Crystal record: TiW2O8 (C2/m)

This crystal was built from ZrW2O8 (C2/m; itself a constructed crystal) by replacing Zr by Ti.

Method
The geometry is from rVV10 (our DFT code, 420 eV cutoff) under symmetry constraints. Single-point runs followed with the hybrid HSE06 (our DFT code) and the hybrid DD-RSH-CAM (VASP).

Computing times, on virtual CPUs of a shared AMD EPYC server
Method | k-points | One run
rVV10 (our DFT code) | 5×5×4 | 23 s on 1 CPU
HSE06 (our DFT code) | 3×3×2 | 33 s on 1 CPU
DD-RSH-CAM (VASP) | 3×3×2 | not given
One run is the wall time to compute the 11-atom cell from scratch, at fixed geometry with those k-points, plus any analysis of its bands, orbitals and charges, which differs between methods. One run of DD-RSH-CAM (VASP) leaves out the run for its permittivity.

The DD-RSH-CAM k-mesh misses a band edge, which was reached by a step of 0.12 eV along the rVV10 bands. Spin-orbit coupling is left out of the properties listed below, though the crystal holds W. DD-RSH-CAM is a range-separated dielectric-dependent hybrid on PBE, with full exact exchange at short range and a share 1/ε∞ at long range. Its range is here the published mean, and isn't fitted. By the cell's electronic permittivity in r2SCAN, 1/ε∞ is 20.5%. The geometry comes from the rVV10 functional, which tends to make lattice constants too large, by up to about 3%.

Structure
data_TiW2O8
_symmetry_space_group_name_H-M 'C2/m'
_symmetry_Int_Tables_number 12
_cell_length_a 9.294
_cell_length_b 5.912
_cell_length_c 5.628
_cell_angle_alpha 90
_cell_angle_beta 95.5
_cell_angle_gamma 90
loop_
_atom_site_label
_atom_site_fract_x
_atom_site_fract_y
_atom_site_fract_z
O1 0.1599 0 0.2597
O2 0.6108 0 0.3779
O3 0.3983 0.2664 0.1628
Ti1 0 0 0
W1 0.3557 0 0.3044

Stability
At 0 K, rVV10 finds no imaginary vibration at the zone centre.

Properties
Property | Method and value
Band gap (eV) | rVV10 gives 2.34, HSE06 gives 3.66, DD-RSH-CAM gives 4.83
Formation energy (eV/atom) | rVV10 gives −2.522
Volume per atom (Å³) | rVV10 gives 13.99
Bulk modulus (GPa) | rVV10 gives 33

In rVV10 the gap is nearly direct; the valence edge is mainly O p; the conduction edge is mainly Ti d and W d. r2SCAN+rVV10 in the program VASP has no result, as it relaxes the parent to another structure. r2SCAN+rVV10 in our DFT code has no result, as its relaxation didn't settle in 14 steps.